Relaxed surfaces of YZr2N3 (P-3m1)

Miller indices refer to the conventional cell with roughly a = 3.3 Å, c = 8.1 Å. A slab's termination, or an adsorbate's site, needn't be the most stable one. Unless it was free, the lattice is the bulk crystal's, which may come from another functional.

A (01-12) slab (15 N, 5 Y and 10 Zr atoms), relaxed in r2SCAN:
30
Lattice="3.2993 0 0 0 9.9354 0 0 0 24.7864" pbc="T T F"
N 1.65 1.781 7.68
N 1.65 4.958 7.723
Y 0 9.905 7.679
Zr 0 3.368 7.839
N 1.65 8.162 7.751
Zr 0 6.572 7.91
N 0 3.375 9.966
N 0 9.82 10.046
Y 1.65 1.602 10.071
Zr 1.65 5.015 10.074
N 0 6.616 10.063
Zr 1.65 8.227 10.086
Zr 0 6.633 12.333
N 1.65 1.535 12.424
Y 0 3.287 12.393
N 1.65 5.039 12.362
N 1.65 8.255 12.393
Zr 0 9.876 12.454
Zr 1.65 1.559 14.712
Y 1.65 4.971 14.716
N 0 6.689 14.74
Zr 1.65 8.282 14.7
N 0 9.893 14.723
N 0 3.199 14.82
Zr 0 0.002 16.877
Zr 0 3.206 16.947
N 1.65 8.348 17.036
N 1.65 1.616 17.063
N 1.65 4.793 17.107
Y 0 6.604 17.107

A (01-13) slab (36 N, 12 Y and 24 Zr atoms), relaxed in r2SCAN:
72
Lattice="6.5987 0 0 -1.6497 11.8124 0 0 0 27.0957" pbc="T T F"
Y 4.94 11.406 7.599
N 3.398 9.938 8.142
N -0.102 9.949 8.15
Zr 1.648 8.637 8.487
Zr 4.95 8.429 8.58
N 0.024 6.936 8.679
N 3.276 6.936 8.694
Zr 1.646 5.434 9.082
Zr 4.955 5.365 9.1
N 3.305 3.842 9.228
N -0.01 3.874 9.269
Y 1.655 2.117 9.495
Y 4.936 2.102 9.491
N 0.002 0.349 9.856
N 3.296 0.415 10.067
Zr 0.038 10.67 10.264
Zr 3.266 10.669 10.284
N 1.652 9.034 10.588
N 4.951 9.026 10.628
Zr 0.005 7.441 10.966
Zr 3.295 7.44 10.972
N 1.652 5.832 11.169
N 4.945 5.824 11.179
Y 0.002 4.101 11.615
Y 3.297 4.104 11.612
N 1.645 2.414 11.917
N 4.954 2.412 11.922
Zr 0.001 0.845 12.2
Zr 3.297 0.874 12.263
N -0.006 11.115 12.579
N 3.302 11.106 12.57
Zr 1.642 9.533 12.826
Zr 4.955 9.499 12.844
N 3.299 7.946 13.168
N 0.001 7.951 13.17
Y 1.649 6.228 13.54
Y 4.949 6.213 13.555
N -0.001 4.49 13.926
N 3.299 4.495 13.928
Zr 1.643 2.942 14.252
Zr 4.956 2.908 14.27
N 0.006 1.326 14.517
N 3.297 1.334 14.526
Zr 3.302 11.567 14.833
Zr -0.001 11.596 14.896
N 1.645 10.029 15.174
N 4.954 10.027 15.179
Y -0.002 8.34 15.48
Y 3.302 8.337 15.483
N 1.654 6.617 15.917
N 4.946 6.609 15.927
Zr -0.005 5 16.129
Zr 3.304 5 16.123
N 1.648 3.415 16.468
N 4.947 3.407 16.508
Zr -0.038 1.771 16.831
Zr 3.333 1.771 16.812
N 4.952 0.213 17.029
N 1.648 0.279 17.239
Y 1.663 10.339 17.605
Y 4.943 10.324 17.601
N 0.01 8.567 17.826
N 3.293 8.599 17.868
Zr 4.952 7.007 18.014
Zr 1.643 7.076 17.996
N -0.024 5.505 18.417
N 3.323 5.505 18.401
Zr 1.649 4.012 18.516
Zr 4.951 3.804 18.609
N 0.102 2.492 18.945
N 3.2 2.503 18.954
Y 1.658 1.035 19.497

A (01-11) slab (30 N, 10 Y and 20 Zr atoms), relaxed in r2SCAN:
60
Lattice="6.5987 0 0 -1.6497 8.6151 0 0 0 28.7779" pbc="T T F"
Y 0.007 0.439 7.512
N 1.524 1.895 8.137
N 5.077 1.889 8.139
Zr 3.309 3.188 8.642
Zr -0.004 3.337 8.742
N 1.68 4.81 9.044
N 4.909 4.771 9.054
Zr 0.017 6.312 9.589
Zr 3.281 6.264 9.561
N 4.953 7.913 9.663
N 1.648 7.782 10.005
Y 1.678 0.876 10.261
Y 4.92 0.866 10.257
N 3.302 2.627 10.694
N -0.004 2.653 10.752
Zr 1.654 4.194 11.292
Zr 4.944 4.193 11.288
N 0.001 5.74 11.692
N 3.297 5.741 11.681
Zr 1.651 7.274 12.184
Zr 4.949 7.28 12.156
N 1.654 0.182 12.621
N 4.944 0.179 12.623
Y -0.001 1.89 13.018
Y 3.3 1.89 13.02
N 1.649 3.578 13.498
N 4.949 3.579 13.487
Zr 0.001 5.119 13.908
Zr 3.297 5.12 13.907
N 1.65 6.678 14.4
N 4.949 6.675 14.378
Zr -0.001 8.234 14.87
Zr 3.302 8.233 14.87
N 0 1.16 15.28
N 3.3 1.16 15.291
Y 1.65 2.848 15.76
Y 4.949 2.849 15.758
N -0.004 4.556 16.157
N 3.304 4.559 16.155
Zr 1.65 6.074 16.622
Zr 4.948 6.079 16.594
N -0.001 7.614 17.086
N 3.302 7.613 17.097
Zr -0.005 0.544 17.485
Zr 3.304 0.545 17.49
N 1.653 2.086 18.026
N 4.947 2.111 18.084
Y -0.028 3.862 18.517
Y 3.328 3.872 18.521
N 4.951 5.571 18.773
N 1.645 5.44 19.115
Zr -0.017 7.041 19.189
Zr 3.317 7.089 19.217
N 4.919 8.543 19.734
N 1.689 8.582 19.724
Zr 1.654 1.401 20.036
Zr 4.939 1.55 20.136
N 0.126 2.843 20.641
N 3.172 2.849 20.639
Y 1.643 4.299 21.266

A (01-13) slab (18 N, 6 Y and 12 Zr atoms), relaxed in r2SCAN with the first 14 atoms held:
36
Lattice="3.2993 0 0 -1.6497 11.8124 0 0 0 26.6817" pbc="T T F"
Y 0 0 11.168
N 0 10.107 11.582
Zr 1.65 8.532 11.859
N 0 6.943 12.151
Zr 1.65 5.354 12.442
N 0 3.779 12.72
Y 1.65 2.073 13.134
N 0 0.368 13.548
Zr 0 10.605 13.825
N 1.65 9.016 14.117
Zr 0 7.428 14.408
N 1.65 5.852 14.686
Y 0 4.147 15.1
N 1.65 2.442 15.514
N 0 5.696 7.846
Zr 1.65 4.456 8.049
N 0 2.742 8.266
Zr 1.65 1.235 8.65
N 1.65 11.484 8.801
Y 0 9.749 9.181
N 1.65 8.09 9.641
Zr 0 6.539 9.759
N 1.65 4.895 10.163
Zr 0 3.279 10.529
N 1.65 1.689 10.736
Zr 0 0.845 15.745
N 0 11.067 16.052
Zr 1.65 9.445 16.37
N 0 7.919 16.76
Y 1.65 6.14 17.167
N 0 4.415 17.429
Zr 1.65 2.861 17.619
N 0 1.359 18.041
Zr 0 11.605 18.146
N 1.65 10.083 18.619
Y 0 8.562 19.065

A (01-11) slab (15 N, 5 Y and 10 Zr atoms), relaxed in r2SCAN with the first 12 atoms held:
30
Lattice="3.2993 0 0 -1.6497 8.6151 0 0 0 28.3681" pbc="T T F"
N 0 5.729 11.693
Zr 1.65 7.276 12.159
N 1.65 0.189 12.631
Y 0 1.895 13.041
N 1.65 3.601 13.451
Zr 0 5.13 13.923
N 1.65 6.677 14.389
Zr 0 8.223 14.855
N 0 1.137 15.327
Y 1.65 2.843 15.737
N 0 4.549 16.147
Zr 1.65 6.078 16.619
Y 0 0.143 7.604
N 1.649 1.728 8.105
Zr 0 3.225 8.704
N 1.649 4.757 9.033
Zr 0 6.272 9.492
N 1.65 7.866 9.869
Y 1.65 0.88 10.346
N 0 2.643 10.749
Zr 1.65 4.199 11.278
N 0 7.616 17.096
Zr 0 0.545 17.493
N 1.65 2.084 18.062
Y 0 3.835 18.656
N 1.65 5.544 18.806
Zr 0 7.049 19.159
N 1.65 8.425 19.692
Zr 1.65 1.496 20.173
N 0 2.632 20.529
